Relaxed structures from a DFT study of O2 on Se's site in free-standing monolayer 2H-WSe2

They can include metastable forms and reference structures, such as a clean host or a free molecule. Learned potentials proposed many of the starting structures, and made any amorphous part.

A slab (O2Se71W36, charge -2, net moment 2 μB), relaxed in r2SCAN+rVV10:
109
Lattice="19.7951 0 0 -9.8975 17.143 0 0 0 19" pbc="T T F"
Se 0.001 1.828 7.616
Se -8.216 16.123 7.721
Se 8.247 16.127 7.742
Se 3.286 1.919 7.788
Se 6.585 1.92 7.834
Se -3.275 7.642 7.844
Se 3.268 7.584 7.848
Se 6.586 7.585 7.844
Se -0.015 7.707 7.779
Se 4.943 10.438 7.808
Se 8.249 10.427 7.813
Se 11.562 10.43 7.819
Se -4.939 10.47 7.819
Se -1.653 10.498 7.838
Se 1.649 10.5 7.802
Se -6.581 13.305 7.781
Se -3.291 13.346 7.795
Se 3.292 13.33 7.786
Se 6.596 13.29 7.778
Se 9.906 13.277 7.774
Se -0.002 13.357 7.794
Se -4.936 16.192 7.783
Se -1.646 16.212 7.814
Se 1.651 16.209 7.817
Se 4.93 16.166 7.782
Se 9.907 1.921 7.851
Se 13.225 1.922 7.863
Se 16.512 1.889 7.852
Se 1.56 4.734 7.902
Se 4.912 4.757 7.851
Se 8.246 4.753 7.86
Se 11.579 4.756 7.881
Se 14.916 4.751 7.931
Se 9.909 7.584 7.85
Se 13.23 7.586 7.879
Se -1.622 4.672 8.188
W -9.847 17.119 9.341
W 1.545 2.667 9.437
W 8.26 14.243 9.427
W 4.952 14.259 9.443
W 11.555 14.255 9.428
W -6.611 17.128 9.424
W 6.592 17.073 9.439
W 6.588 0.003 9.474
W 9.897 0.004 9.49
W 4.914 2.844 9.498
W 8.236 2.846 9.512
W 11.56 2.844 9.531
W 3.26 5.674 9.52
W 6.577 5.692 9.516
W 9.902 5.698 9.528
W 4.93 8.549 9.493
W 8.246 8.541 9.498
W 11.557 8.55 9.51
W -4.913 8.605 9.519
W -1.632 8.611 9.524
W 1.624 8.622 9.486
W -6.594 11.429 9.47
W 3.306 11.439 9.46
W 6.597 11.404 9.461
W 9.903 11.397 9.462
W -3.311 11.466 9.479
W 0.011 11.473 9.472
W -4.95 14.288 9.451
W -1.648 14.302 9.467
W 1.65 14.29 9.462
W 3.311 17.132 9.485
W 18.311 2.487 9.556
W 14.876 2.8 9.561
W 13.226 5.688 9.558
W -3.335 5.873 9.619
W 0.05 5.982 9.578
O 0.116 1.629 10.482
Se 3.223 1.854 11.137
Se 1.551 4.628 11.124
Se 1.666 10.533 11.137
Se 4.945 10.471 11.133
Se 8.247 10.465 11.134
Se 11.552 10.476 11.142
Se -1.646 10.551 11.145
Se -6.604 13.344 11.116
Se 3.309 13.337 11.12
Se 6.613 13.32 11.107
Se 9.905 13.316 11.101
Se -3.306 13.369 11.133
Se 0.003 13.364 11.137
Se 4.965 16.136 11.121
Se -8.269 16.179 11.076
Se -4.979 16.19 11.112
Se -1.661 16.195 11.14
Se 1.656 16.18 11.14
Se 8.314 16.174 11.063
Se 16.503 1.73 11.174
Se 6.565 1.889 11.158
Se 9.89 1.89 11.173
Se 13.202 1.861 11.193
Se 4.908 4.736 11.178
Se 8.233 4.746 11.181
Se 11.553 4.746 11.202
Se 14.887 4.722 11.228
Se 3.268 7.607 11.156
Se 6.581 7.606 11.163
Se 9.898 7.611 11.175
Se 13.217 7.628 11.182
Se -4.953 10.525 11.156
O -1.287 3.505 11.275
Se -3.303 7.763 11.265
Se 0.049 7.811 11.27
Se -1.597 5.237 11.384

A slab (O2Se71W36, charge -2), relaxed in HSE06:
109
Lattice="19.7233 0 0 -9.8616 17.0809 0 0 0 19" pbc="T T F"
Se -0.071 1.939 7.676
Se 16.409 1.902 7.898
Se 3.371 1.968 7.907
Se -1.662 4.767 7.897
Se 1.666 4.773 7.883
Se 4.958 4.773 7.943
Se 14.776 4.754 7.94
Se -0.003 7.608 7.936
Se 1.645 10.455 7.949
Se 9.85 13.246 7.944
Se -8.238 16.023 7.907
Se -4.903 16.115 7.899
Se 4.915 16.125 7.935
Se 8.204 16.097 7.883
Se 6.591 1.904 7.966
Se 9.865 1.898 7.96
Se 13.138 1.902 7.955
Se 8.222 4.747 7.976
Se 11.5 4.749 7.966
Se -3.296 7.599 7.955
Se 3.282 7.596 7.974
Se 6.575 7.602 7.973
Se 9.861 7.591 7.979
Se 13.142 7.594 7.966
Se -4.93 10.436 7.96
Se -1.645 10.448 7.957
Se 4.93 10.438 7.969
Se 8.209 10.432 7.972
Se 11.505 10.433 7.977
Se -6.572 13.268 7.967
Se -3.288 13.284 7.968
Se 0 13.285 7.96
Se 3.274 13.276 7.95
Se 6.568 13.285 7.973
Se -1.643 16.133 7.968
Se 1.634 16.128 7.957
W 19.633 0.049 9.525
W -1.621 2.835 9.495
W 1.555 2.9 9.524
W 9.865 0.006 9.623
O 1.656 0.941 9.574
W 8.238 2.842 9.629
W 4.961 2.899 9.612
W 11.498 2.852 9.623
W 14.8 2.854 9.59
W 0.027 5.681 9.561
W 3.284 5.662 9.606
W 6.575 5.708 9.631
W 9.865 5.691 9.635
W 13.149 5.693 9.62
W 16.434 5.683 9.59
W -1.64 8.546 9.607
W 4.931 8.545 9.63
W 8.212 8.544 9.638
W 11.509 8.538 9.635
W 14.784 8.545 9.623
W 1.616 8.569 9.611
W -6.561 11.373 9.629
W -3.291 11.381 9.623
W 0.005 11.387 9.619
W 3.282 11.39 9.624
W 6.57 11.384 9.63
W 9.849 11.378 9.631
W -1.642 14.234 9.622
W 1.645 14.23 9.619
W 4.894 14.244 9.611
W 11.475 14.183 9.612
W -4.924 14.261 9.62
W 8.241 14.251 9.606
W -6.476 17.023 9.602
W -3.307 17.062 9.619
W 3.285 17.075 9.607
W 6.597 17.062 9.562
O -0.134 1.976 10.485
Se 16.499 1.903 11.208
Se -1.617 4.688 11.209
Se -0.007 7.562 11.249
Se 4.952 16.152 11.249
Se 6.572 1.902 11.276
Se 9.87 1.894 11.292
Se 13.17 1.898 11.261
Se 3.322 1.959 11.276
Se 1.608 4.706 11.253
Se 8.218 4.742 11.289
Se 11.514 4.743 11.288
Se 14.809 4.735 11.261
Se 4.932 4.763 11.291
Se -3.277 7.573 11.261
Se 3.261 7.579 11.261
Se 6.567 7.598 11.296
Se 9.864 7.59 11.295
Se 13.155 7.585 11.288
Se -4.923 10.433 11.292
Se -1.642 10.432 11.276
Se 1.64 10.443 11.289
Se 4.924 10.442 11.29
Se 8.208 10.441 11.297
Se 11.507 10.44 11.29
Se -6.579 13.285 11.276
Se -3.29 13.286 11.276
Se 0.003 13.284 11.282
Se 3.282 13.286 11.288
Se 6.572 13.313 11.262
Se 9.846 13.275 11.291
Se -8.255 16.071 11.277
Se -4.919 16.125 11.324
Se -1.646 16.135 11.276
Se 1.65 16.133 11.276
Se 8.233 16.181 11.253

A slab (O2Se71W36, charge -2), relaxed in HSE06:
109
Lattice="19.7233 0 0 -9.8616 17.0809 0 0 0 19" pbc="T T F"
Se -0.107 1.948 7.644
Se 1.569 4.706 7.665
Se 16.386 1.904 7.839
Se 3.386 1.974 7.845
Se -1.685 4.77 7.846
Se 8.206 16.125 7.844
Se 6.586 1.921 7.906
Se 9.859 1.901 7.918
Se 13.128 1.895 7.895
Se 14.761 4.75 7.884
Se 8.234 4.752 7.898
Se 11.495 4.751 7.916
Se -3.297 7.601 7.89
Se 0.012 7.579 7.894
Se 6.62 7.631 7.919
Se 9.875 7.602 7.93
Se 13.147 7.599 7.918
Se -4.925 10.44 7.92
Se -1.63 10.427 7.916
Se 1.659 10.409 7.915
Se 4.932 10.446 7.902
Se 11.507 10.445 7.929
Se 8.221 10.453 7.929
Se -6.561 13.279 7.92
Se -3.277 13.281 7.919
Se 0.007 13.274 7.916
Se 3.287 13.27 7.922
Se 6.578 13.283 7.925
Se 9.849 13.273 7.917
Se -8.239 16.041 7.873
Se -4.905 16.132 7.877
Se -1.637 16.133 7.916
Se 1.638 16.123 7.909
Se 4.912 16.122 7.89
Se 4.93 4.849 7.96
Se 3.333 7.515 7.982
W 18.074 2.833 9.439
W 16.44 0.006 9.52
W 19.628 0.089 9.495
O 1.626 0.996 9.542
W 14.782 2.847 9.54
W 1.514 2.966 9.458
W 0.051 5.606 9.51
W 16.404 5.698 9.537
W 6.571 0.002 9.568
W 9.869 0 9.574
W 13.144 0.001 9.56
W 11.508 2.849 9.572
W 4.975 2.914 9.557
W 8.223 2.861 9.576
W 3.003 5.486 9.553
W 9.859 5.689 9.585
W 13.146 5.692 9.569
W 6.671 5.766 9.582
W -4.923 8.537 9.573
W -1.651 8.512 9.559
W 1.649 8.513 9.568
W 11.517 8.548 9.587
W 5.016 8.589 9.59
W 8.241 8.562 9.594
W -6.565 11.389 9.583
W -3.276 11.379 9.577
W 0.016 11.372 9.576
W 3.293 11.369 9.583
W 6.559 11.388 9.59
W 9.859 11.395 9.588
W -1.635 14.23 9.576
W 1.645 14.231 9.576
W 4.931 14.241 9.57
W 11.495 14.195 9.571
W -4.916 14.255 9.573
W 8.221 14.276 9.568
W -6.51 17.07 9.551
O -0.194 1.985 10.48
Se -1.645 4.689 11.148
Se 6.566 1.921 11.229
Se 9.864 1.9 11.232
Se 13.162 1.898 11.221
Se 16.481 1.913 11.167
Se 3.34 1.977 11.226
Se 11.511 4.744 11.236
Se 14.794 4.733 11.213
Se 4.906 4.833 11.171
Se 0.005 7.525 11.197
Se 3.307 7.49 11.166
Se -3.28 7.567 11.224
Se 9.882 7.595 11.249
Se 13.161 7.586 11.237
Se -4.918 10.433 11.238
Se -1.628 10.409 11.226
Se 1.651 10.396 11.237
Se 11.512 10.448 11.246
Se -6.564 13.295 11.233
Se -3.28 13.283 11.233
Se 0.007 13.274 11.236
Se 3.291 13.282 11.232
Se 6.581 13.31 11.23
Se 9.847 13.298 11.237
Se -8.256 16.086 11.234
Se -4.922 16.147 11.249
Se -1.641 16.138 11.23
Se 1.651 16.132 11.232
Se 4.945 16.153 11.209
Se 8.224 16.211 11.219
Se 8.231 4.743 11.265
Se 6.614 7.621 11.262
Se 4.925 10.449 11.276
Se 8.222 10.459 11.255
Se 1.487 4.597 11.356

A slab (O2Se71W36), relaxed in rev-vdW-DF2:
109
Lattice="19.8263 0 0 -9.9132 17.1701 0 0 0 19" pbc="T T F"
Se -0.09 1.96 7.668
Se 6.633 1.911 7.943
Se 9.918 1.911 7.946
Se 13.205 1.911 7.927
Se 16.485 1.918 7.87
Se 3.397 1.987 7.897
Se -1.679 4.797 7.87
Se 1.661 4.789 7.863
Se 4.974 4.802 7.939
Se 11.559 4.774 7.947
Se 14.853 4.779 7.924
Se -3.313 7.64 7.927
Se -0.004 7.646 7.918
Se 3.307 7.634 7.943
Se 13.211 7.634 7.947
Se -4.956 10.487 7.946
Se -1.654 10.498 7.939
Se 1.652 10.497 7.941
Se -6.599 13.332 7.943
Se 9.894 13.324 7.939
Se -3.304 13.351 7.949
Se -0.001 13.355 7.943
Se 3.301 13.353 7.941
Se 6.607 13.351 7.943
Se -8.284 16.096 7.897
Se -4.935 16.204 7.9
Se -1.649 16.218 7.949
Se 1.647 16.215 7.939
Se 4.941 16.212 7.918
Se 8.248 16.199 7.863
Se 8.265 4.776 7.955
Se 6.61 7.643 7.951
Se 9.91 7.633 7.957
Se 4.954 10.494 7.951
Se 8.251 10.485 7.951
Se 11.561 10.486 7.955
W 19.73 0.064 9.539
W -1.636 2.852 9.488
W 1.548 2.913 9.539
W 9.919 0.004 9.626
W 13.218 0.006 9.61
W 16.537 0.005 9.566
O 1.645 0.958 9.594
W 5.005 2.905 9.617
W 8.272 2.862 9.631
W 11.572 2.863 9.625
W 14.871 2.863 9.594
W -3.305 5.721 9.594
W 0.003 5.707 9.566
W 3.279 5.711 9.61
W 6.612 5.742 9.632
W 9.915 5.725 9.636
W 13.216 5.724 9.622
W -1.658 8.582 9.61
W 1.645 8.582 9.614
W 4.953 8.586 9.632
W 8.258 8.587 9.639
W 11.564 8.583 9.636
W 14.871 8.579 9.625
W -6.603 11.436 9.631
W -3.305 11.44 9.626
W -0.001 11.446 9.623
W 3.3 11.449 9.627
W 6.606 11.449 9.632
W 9.899 11.434 9.632
W 11.552 14.245 9.617
W -4.957 14.323 9.623
W -1.65 14.307 9.626
W 1.652 14.31 9.623
W 4.956 14.316 9.614
W 8.259 14.337 9.61
W -6.537 17.128 9.604
W -3.317 17.163 9.623
O -0.157 1.998 10.543
Se 16.585 1.922 11.234
Se -1.633 4.708 11.234
Se 6.616 1.909 11.306
Se 9.925 1.908 11.311
Se 13.24 1.91 11.294
Se 3.35 1.983 11.305
Se 1.602 4.728 11.285
Se 4.95 4.793 11.302
Se 8.261 4.772 11.314
Se 11.573 4.768 11.311
Se 14.884 4.761 11.284
Se -3.295 7.611 11.294
Se -0.009 7.601 11.275
Se 3.287 7.617 11.297
Se 6.603 7.64 11.32
Se 9.913 7.631 11.319
Se 13.223 7.625 11.311
Se -4.951 10.483 11.311
Se -1.65 10.482 11.302
Se 1.647 10.485 11.303
Se 4.949 10.497 11.312
Se 8.251 10.494 11.32
Se 11.563 10.492 11.314
Se -6.606 13.347 11.306
Se 9.889 13.348 11.302
Se -3.307 13.353 11.303
Se 0.001 13.354 11.306
Se 3.309 13.363 11.303
Se 6.612 13.377 11.297
Se -8.303 16.138 11.305
Se -4.953 16.214 11.332
Se -1.652 16.219 11.303
Se 1.662 16.22 11.302
Se 4.978 16.239 11.275
Se 8.271 16.281 11.285

A slab (O2Se71W36, charge -1, net moment 1 μB), relaxed in rev-vdW-DF2:
109
Lattice="19.8263 0 0 -9.9132 17.1701 0 0 0 19" pbc="T T F"
Se -0.079 1.954 7.662
Se 6.628 1.912 7.944
Se 9.917 1.909 7.944
Se 13.207 1.91 7.93
Se 16.491 1.915 7.872
Se 3.388 1.982 7.895
Se -1.674 4.793 7.871
Se 1.668 4.796 7.861
Se 4.977 4.8 7.934
Se 11.561 4.775 7.945
Se 14.856 4.777 7.922
Se -3.311 7.64 7.93
Se -0.002 7.647 7.918
Se 3.304 7.636 7.946
Se 13.211 7.633 7.945
Se -4.955 10.489 7.944
Se -1.653 10.5 7.937
Se 1.653 10.504 7.934
Se 4.955 10.494 7.949
Se -6.603 13.337 7.945
Se 3.296 13.349 7.934
Se 9.897 13.322 7.934
Se -3.304 13.352 7.948
Se 0.001 13.354 7.939
Se 6.605 13.352 7.947
Se -8.284 16.107 7.895
Se -4.932 16.203 7.895
Se -1.65 16.217 7.948
Se 1.646 16.214 7.937
Se 4.942 16.21 7.917
Se 8.246 16.19 7.862
Se 8.265 4.774 7.955
Se 6.61 7.643 7.951
Se 9.913 7.632 7.956
Se 8.252 10.487 7.951
Se 11.564 10.487 7.955
W 19.724 0.058 9.536
W -1.631 2.851 9.493
W 1.552 2.922 9.535
W 9.919 0.002 9.624
W 13.217 0.001 9.608
O 1.651 0.955 9.592
W 4.996 2.907 9.617
W 8.274 2.86 9.63
W 11.568 2.866 9.624
W 14.875 2.863 9.592
W -3.303 5.719 9.592
W 0.016 5.708 9.564
W 3.285 5.707 9.609
W 6.613 5.741 9.632
W 9.917 5.724 9.635
W 13.219 5.723 9.621
W -1.653 8.586 9.608
W 1.639 8.599 9.612
W 4.954 8.589 9.631
W 8.258 8.587 9.638
W 11.567 8.582 9.635
W 14.867 8.581 9.624
W -6.601 11.437 9.63
W -3.303 11.441 9.624
W 0.002 11.447 9.621
W 3.299 11.45 9.625
W 6.605 11.447 9.631
W 9.9 11.435 9.632
W -4.953 14.327 9.622
W -1.647 14.306 9.624
W 1.653 14.307 9.621
W 4.938 14.313 9.612
W 8.266 14.334 9.609
W 11.546 14.253 9.617
W -6.523 17.121 9.609
W -3.318 17.158 9.622
W 6.629 17.163 9.564
O -0.149 1.994 10.529
Se 16.586 1.918 11.234
Se -1.629 4.709 11.235
Se 6.612 1.91 11.303
Se 9.924 1.905 11.31
Se 13.24 1.908 11.288
Se 3.345 1.977 11.305
Se 1.609 4.733 11.284
Se 4.953 4.792 11.305
Se 8.262 4.769 11.312
Se 11.575 4.768 11.31
Se 14.887 4.76 11.282
Se -3.293 7.612 11.288
Se -0.006 7.602 11.272
Se 3.284 7.62 11.292
Se 6.602 7.639 11.318
Se 9.915 7.63 11.317
Se 13.224 7.624 11.31
Se -4.949 10.485 11.31
Se -1.649 10.484 11.299
Se 1.648 10.493 11.306
Se 4.949 10.497 11.311
Se 8.251 10.495 11.318
Se 11.566 10.493 11.312
Se 9.891 13.347 11.305
Se -6.609 13.351 11.303
Se -3.305 13.353 11.3
Se 0.004 13.353 11.305
Se 3.303 13.359 11.306
Se 6.608 13.378 11.292
Se -8.301 16.148 11.305
Se -4.945 16.21 11.338
Se -1.651 16.218 11.3
Se 1.662 16.218 11.299
Se 4.978 16.236 11.272
Se 8.271 16.273 11.284

A slab (O2Se71W36, charge -2, net moment 2 μB), relaxed in rev-vdW-DF2:
109
Lattice="19.8263 0 0 -9.9132 17.1701 0 0 0 19" pbc="T T F"
Se -0.011 1.849 7.605
Se -0.017 7.705 7.749
Se 9.92 13.305 7.75
Se -8.237 16.157 7.701
Se 8.256 16.159 7.721
Se 3.287 1.926 7.769
Se 6.594 1.923 7.809
Se 9.923 1.925 7.826
Se 13.248 1.928 7.839
Se 16.539 1.897 7.835
Se 4.922 4.764 7.825
Se 8.258 4.76 7.834
Se -3.281 7.644 7.817
Se 3.273 7.596 7.821
Se 6.595 7.597 7.817
Se 9.924 7.597 7.823
Se 8.26 10.446 7.789
Se 11.58 10.448 7.794
Se -4.948 10.482 7.792
Se -1.658 10.505 7.812
Se 1.648 10.51 7.775
Se 4.948 10.455 7.782
Se -6.596 13.329 7.755
Se 6.604 13.315 7.752
Se -3.299 13.363 7.77
Se -0.005 13.374 7.767
Se 3.295 13.351 7.76
Se -4.948 16.218 7.762
Se -1.652 16.236 7.791
Se 1.653 16.235 7.794
Se 4.937 16.194 7.756
Se 1.571 4.744 7.875
Se 11.594 4.763 7.854
Se 14.933 4.758 7.902
Se 13.249 7.597 7.854
Se -1.627 4.683 8.162
W -9.871 17.155 9.34
W 1.549 2.69 9.437
W 3.308 11.455 9.449
W -4.962 14.306 9.443
W 4.958 14.283 9.434
W 8.269 14.268 9.42
W 11.571 14.281 9.421
W 6.596 17.101 9.434
W -6.627 17.159 9.419
W 6.595 0.005 9.466
W 9.911 0.004 9.481
W 4.923 2.85 9.491
W 8.247 2.849 9.503
W 11.577 2.85 9.522
W 3.269 5.684 9.514
W 6.587 5.703 9.506
W 9.916 5.71 9.518
W -4.918 8.615 9.509
W -1.633 8.609 9.514
W 1.618 8.627 9.474
W 4.936 8.562 9.483
W 8.259 8.554 9.488
W 11.572 8.563 9.5
W -6.604 11.45 9.462
W 6.604 11.427 9.451
W 9.918 11.42 9.453
W -3.319 11.48 9.469
W 0.009 11.488 9.461
W -1.652 14.318 9.458
W 1.649 14.308 9.453
W 3.318 17.16 9.478
W 18.324 2.514 9.569
W 14.899 2.814 9.557
W 13.242 5.694 9.55
W -3.35 5.87 9.611
W 0.061 5.977 9.568
O 0.111 1.647 10.486
Se 3.231 1.862 11.147
Se 1.566 4.643 11.143
Se 1.664 10.543 11.142
Se 4.95 10.488 11.138
Se 8.257 10.484 11.139
Se 11.569 10.494 11.148
Se -1.65 10.558 11.15
Se 6.62 13.343 11.116
Se 9.918 13.34 11.11
Se -6.617 13.366 11.127
Se -3.314 13.385 11.141
Se 0.001 13.38 11.145
Se 3.31 13.356 11.127
Se -8.287 16.208 11.088
Se -4.99 16.215 11.12
Se -1.666 16.218 11.146
Se 1.658 16.204 11.146
Se 4.969 16.16 11.134
Se 8.322 16.2 11.077
Se 16.518 1.731 11.189
Se 6.576 1.892 11.168
Se 9.905 1.893 11.181
Se 13.221 1.865 11.202
Se 4.92 4.746 11.188
Se 14.901 4.732 11.244
Se 8.246 4.753 11.188
Se 11.567 4.753 11.211
Se 3.272 7.621 11.164
Se 6.59 7.62 11.17
Se 9.912 7.624 11.183
Se 13.236 7.64 11.188
Se -4.961 10.538 11.164
O -1.307 3.496 11.318
Se -3.31 7.768 11.274
Se 0.05 7.813 11.28
Se -1.598 5.262 11.395
